Relaxed structures from a DFT study of AlMeCl2 adsorbed on fluorinated α-Al2O3(0001), with 15.3 bridging F per nm²

They can include metastable forms and reference structures, such as a clean host or a free molecule. Learned potentials proposed many of the starting structures, and made any amorphous part.

A slab (Al43CCl2F42H3O42), relaxed in r2SCAN+rVV10 with the first 28 atoms held:
133
Lattice="12.5758 0 0 -6.2879 10.891 0 0 0 27" pbc="T T F"
F 10.91 0.639 5
F 1.387 1.123 5.001
F 3.873 1.349 5.001
F 6.419 2.195 5.001
F 9.472 2.679 5
F -0.618 2.905 5
F 1.928 3.751 5
F 4.981 4.235 5
F 7.466 4.461 5
F -2.563 5.307 5
F 0.489 5.791 5
F 2.975 6.017 5
F 5.521 6.863 5
F -4.002 7.347 5
F -1.516 7.573 5
F 1.03 8.419 5.001
F 4.082 8.903 5
F 6.568 9.129 5
F -3.462 9.975 5
F -0.409 10.459 5
F 2.077 10.684 5
Al 5.391 1.038 5.824
Al 0.899 2.593 5.824
Al 8.984 4.149 5.824
Al 4.492 5.705 5.824
Al 0.001 7.261 5.824
Al -4.49 8.817 5.824
Al 3.594 10.373 5.824
Al 2.696 0.518 6.153
Al 10.78 2.074 6.152
Al 6.29 3.631 6.153
Al 1.798 5.187 6.152
Al -2.694 6.742 6.152
Al 5.391 8.298 6.152
Al 0.899 9.854 6.153
O 4.28 0.077 7.066
O 6.778 0.556 7.066
O 9.605 0.924 7.066
O -0.211 1.632 7.066
O 2.286 2.113 7.068
O 5.114 2.481 7.067
O 7.874 3.188 7.065
O 10.372 3.668 7.064
O 0.623 4.035 7.067
O 3.381 4.743 7.066
O 5.879 5.223 7.066
O 8.707 5.591 7.065
O -1.11 6.3 7.064
O 1.389 6.78 7.066
O 4.214 7.147 7.066
O 6.975 7.856 7.065
O -3.103 8.336 7.065
O -0.276 8.703 7.066
O 2.483 9.412 7.066
O 4.982 9.891 7.066
O -4.767 10.26 7.066
Al 0.001 -0.001 7.882
Al 8.085 1.556 7.883
Al 3.596 3.111 7.88
Al -0.899 4.668 7.877
Al 7.188 6.224 7.882
Al 2.696 7.781 7.883
Al -1.796 9.336 7.882
Al 5.392 1.036 8.427
Al 0.899 2.592 8.426
Al 8.983 4.148 8.425
Al 4.495 5.706 8.425
Al -0.001 7.264 8.423
Al -4.49 8.816 8.425
Al 3.594 10.372 8.427
O 8.362 0.112 9.242
O 11.189 0.482 9.242
O 1.113 0.962 9.243
O 3.868 1.668 9.239
O 6.699 2.038 9.239
O 9.198 2.516 9.241
O -0.622 3.224 9.24
O 4.701 4.076 9.248
O 7.464 4.78 9.24
O -2.287 5.15 9.24
O 0.21 5.628 9.233
O 2.973 6.33 9.243
O 5.802 6.706 9.238
O 8.3 7.184 9.241
O -1.52 7.892 9.241
O 1.308 8.259 9.243
O 3.806 8.738 9.24
O 6.566 9.448 9.24
O -3.184 9.817 9.242
O -0.684 10.296 9.242
O 2.208 3.596 9.25
Al 1.788 5.188 10.141
Al 2.695 0.516 10.163
Al 10.78 2.073 10.163
Al 6.293 3.629 10.165
Al -2.695 6.743 10.163
Al 5.392 8.296 10.161
Al 0.9 9.853 10.166
Al 8.086 1.555 10.479
Al 3.6 3.105 10.476
Al -0.904 4.666 10.47
Al 7.187 6.222 10.479
Al 2.697 7.778 10.484
Al -1.795 9.335 10.478
Al 6.288 10.889 10.478
F 7.056 0.4 11.31
F 9.602 1.241 11.31
F -0.482 1.469 11.311
F 2.566 1.958 11.314
F 5.116 2.78 11.293
F 7.604 3.026 11.309
F -1.925 3.512 11.311
F 0.618 4.352 11.295
F 6.153 5.068 11.305
F 8.703 5.908 11.309
F -1.381 6.134 11.309
F 1.658 6.612 11.297
F 4.218 7.452 11.296
F 6.705 7.694 11.307
F -2.824 8.18 11.31
F -0.28 9.019 11.31
F 2.211 9.246 11.312
F 5.258 9.733 11.308
F -4.773 10.579 11.312
F -2.282 10.805 11.309
F 3.098 4.569 11.352
H 1.317 3.011 13.571
H 0.433 4.479 14.025
Al 2.944 4.882 14.129
C 1.312 3.871 14.244
Cl 2.973 6.974 14.244
Cl 4.805 3.933 14.253
H 1.205 3.482 15.261

A slab (Al43CCl2F42H3O42), relaxed in r2SCAN+rVV10 with the first 28 atoms held:
133
Lattice="12.5758 0 0 -6.2879 10.891 0 0 0 27" pbc="T T F"
F 10.91 0.639 5
F 1.387 1.123 5.001
F 3.873 1.349 5.001
F 6.419 2.195 5.001
F 9.472 2.679 5
F -0.618 2.905 5
F 1.928 3.751 5
F 4.981 4.235 5
F 7.466 4.461 5
F -2.563 5.307 5
F 0.489 5.791 5
F 2.975 6.017 5
F 5.521 6.863 5
F -4.002 7.347 5
F -1.516 7.573 5
F 1.03 8.419 5.001
F 4.082 8.903 5
F 6.568 9.129 5
F -3.462 9.975 5
F -0.409 10.459 5
F 2.077 10.684 5
Al 5.391 1.038 5.824
Al 0.899 2.593 5.824
Al 8.984 4.149 5.824
Al 4.492 5.705 5.824
Al 0.001 7.261 5.824
Al -4.49 8.817 5.824
Al 3.594 10.373 5.824
Al 2.696 0.519 6.153
Al 10.78 2.074 6.152
Al 6.289 3.631 6.153
Al 1.798 5.186 6.152
Al -2.695 6.742 6.152
Al 5.391 8.298 6.152
Al 0.899 9.855 6.152
O 4.28 0.076 7.066
O 6.778 0.556 7.065
O 9.604 0.924 7.065
O -0.211 1.632 7.065
O 2.287 2.114 7.068
O 5.114 2.481 7.067
O 7.874 3.188 7.065
O 10.372 3.668 7.065
O 0.623 4.036 7.067
O 3.382 4.743 7.067
O 5.879 5.223 7.067
O 8.706 5.591 7.065
O -1.11 6.3 7.065
O 1.389 6.779 7.066
O 4.215 7.146 7.065
O 6.975 7.855 7.065
O -3.102 8.335 7.065
O -0.276 8.703 7.066
O 2.482 9.412 7.064
O 4.982 9.892 7.064
O -4.767 10.259 7.064
Al 0.001 0 7.88
Al 8.085 1.556 7.882
Al 3.596 3.112 7.883
Al -0.898 4.667 7.878
Al 7.187 6.224 7.883
Al 2.696 7.782 7.878
Al -1.797 9.336 7.882
Al 5.392 1.036 8.426
Al 0.9 2.592 8.426
Al 8.983 4.149 8.426
Al 4.494 5.704 8.425
Al -0.001 7.264 8.423
Al -4.491 8.815 8.425
Al 3.594 10.373 8.425
O 8.362 0.112 9.241
O 11.188 0.483 9.24
O 1.111 0.959 9.238
O 3.869 1.667 9.239
O 6.699 2.038 9.239
O 9.198 2.517 9.241
O -0.621 3.225 9.24
O 2.209 3.597 9.25
O 7.463 4.78 9.241
O -2.286 5.15 9.242
O 0.212 5.631 9.239
O 2.972 6.33 9.245
O 5.801 6.705 9.238
O 8.299 7.184 9.241
O -1.52 7.891 9.242
O 1.308 8.259 9.243
O 3.806 8.74 9.234
O 6.565 9.448 9.238
O -3.184 9.816 9.239
O -0.684 10.295 9.242
O 4.699 4.076 9.251
Al 1.791 5.187 10.144
Al 2.693 0.513 10.16
Al 10.78 2.073 10.162
Al 6.292 3.63 10.164
Al -2.695 6.743 10.163
Al 5.393 8.298 10.159
Al 0.899 9.854 10.164
Al 8.086 1.556 10.478
Al 3.598 3.097 10.482
Al -0.903 4.667 10.473
Al 7.185 6.223 10.481
Al 2.698 7.782 10.474
Al -1.796 9.336 10.478
Al -6.288 10.89 10.476
F 7.056 0.4 11.309
F 9.601 1.241 11.309
F -0.483 1.47 11.309
F 2.547 1.952 11.295
F 5.117 2.786 11.3
F 7.604 3.026 11.308
F -1.924 3.511 11.312
F 0.62 4.35 11.298
F 6.154 5.067 11.309
F 8.703 5.909 11.309
F -1.38 6.135 11.311
F 1.676 6.615 11.313
F 4.215 7.463 11.29
F 6.703 7.695 11.307
F -2.824 8.18 11.31
F -0.28 9.019 11.31
F 2.21 9.245 11.31
F 5.256 9.736 11.305
F -4.774 10.57 11.306
F -2.283 10.805 11.307
F 3.093 4.562 11.359
H 0.625 5.902 13.717
H 0.399 4.161 13.981
Al 2.867 4.747 14.104
Cl 3.682 2.819 14.208
Cl 4.24 6.323 14.201
C 0.974 5.037 14.284
H 0.749 5.231 15.337

A slab (Al43CCl2F42H3O42), relaxed in r2SCAN+rVV10 with the first 28 atoms held:
133
Lattice="12.5758 0 0 -6.2879 10.891 0 0 0 27" pbc="T T F"
F 10.91 0.639 5
F 1.387 1.123 5.001
F 3.873 1.349 5.001
F 6.419 2.195 5.001
F 9.472 2.679 5
F -0.618 2.905 5
F 1.928 3.751 5
F 4.981 4.235 5
F 7.466 4.461 5
F -2.563 5.307 5
F 0.489 5.791 5
F 2.975 6.017 5
F 5.521 6.863 5
F -4.002 7.347 5
F -1.516 7.573 5
F 1.03 8.419 5.001
F 4.082 8.903 5
F 6.568 9.129 5
F -3.462 9.975 5
F -0.409 10.459 5
F 2.077 10.684 5
Al 5.391 1.038 5.824
Al 0.899 2.593 5.824
Al 8.984 4.149 5.824
Al 4.492 5.705 5.824
Al 0.001 7.261 5.824
Al -4.49 8.817 5.824
Al 3.594 10.373 5.824
Al 2.696 0.519 6.153
Al 10.78 2.075 6.152
Al 6.289 3.631 6.153
Al 1.797 5.186 6.152
Al -2.693 6.742 6.152
Al 5.391 8.298 6.152
Al 0.898 9.854 6.152
O 4.28 0.075 7.065
O 6.779 0.556 7.065
O 9.605 0.924 7.066
O -0.213 1.632 7.064
O 2.287 2.112 7.065
O 5.114 2.48 7.065
O 7.873 3.188 7.065
O 10.371 3.668 7.065
O 0.622 4.036 7.065
O 3.382 4.744 7.065
O 5.88 5.226 7.068
O 8.707 5.593 7.066
O -1.109 6.3 7.065
O 1.389 6.779 7.065
O 4.217 7.148 7.067
O 6.975 7.855 7.067
O -3.103 8.334 7.067
O -0.276 8.703 7.066
O 2.483 9.412 7.065
O 4.982 9.891 7.066
O -4.768 10.258 7.066
Al 0.001 0.002 7.879
Al 8.084 1.556 7.882
Al 3.594 3.112 7.881
Al -0.898 4.668 7.882
Al 7.189 6.223 7.882
Al 2.694 7.779 7.878
Al -1.795 9.335 7.884
Al 5.39 1.036 8.425
Al 0.899 2.594 8.425
Al 8.985 4.148 8.426
Al 4.493 5.704 8.426
Al 0 7.26 8.426
Al -4.488 8.816 8.425
Al 3.592 10.375 8.424
O 8.362 0.112 9.242
O 11.189 0.479 9.243
O 1.111 0.96 9.235
O 3.869 1.668 9.238
O 6.697 2.036 9.239
O 9.198 2.516 9.242
O -0.621 3.223 9.242
O 2.206 3.594 9.24
O 4.704 4.071 9.238
O 7.463 4.779 9.239
O -2.284 5.15 9.239
O 0.216 5.628 9.241
O 2.972 6.337 9.24
O 5.802 6.709 9.25
O -1.519 7.892 9.242
O 1.307 8.262 9.242
O 3.806 8.742 9.239
O 6.565 9.441 9.245
O -3.182 9.817 9.239
O -0.684 10.296 9.242
O 8.293 7.187 9.251
Al 5.384 8.299 10.145
Al 2.698 0.519 10.16
Al 10.78 2.075 10.165
Al 6.286 3.625 10.16
Al 1.797 5.185 10.163
Al -2.691 6.742 10.165
Al 0.898 9.855 10.164
Al 0.004 0.003 10.474
Al 8.085 1.556 10.478
Al 3.593 3.11 10.477
Al -0.897 4.667 10.478
Al 7.191 6.209 10.482
Al 2.691 7.778 10.473
Al -1.797 9.335 10.482
F 7.057 0.4 11.311
F 9.601 1.24 11.311
F -0.485 1.466 11.311
F 2.561 1.957 11.306
F 5.107 2.791 11.306
F 7.598 3.026 11.307
F -1.926 3.511 11.309
F 0.619 4.353 11.309
F 3.11 4.581 11.308
F 6.14 5.063 11.294
F 8.71 5.898 11.299
F -1.379 6.137 11.308
F 1.669 6.623 11.312
F 4.213 7.461 11.297
F -2.828 8.178 11.309
F -0.279 9.02 11.31
F 2.214 9.247 11.31
F 5.27 9.726 11.313
F -4.768 10.575 11.292
F -2.28 10.807 11.307
F 6.688 7.673 11.361
H 4.275 9.048 13.686
H 4.006 7.319 13.984
Al 6.488 7.855 14.093
Cl 7.271 5.914 14.205
Cl -4.688 9.406 14.188
C 4.601 8.187 14.271
H 4.38 8.406 15.32
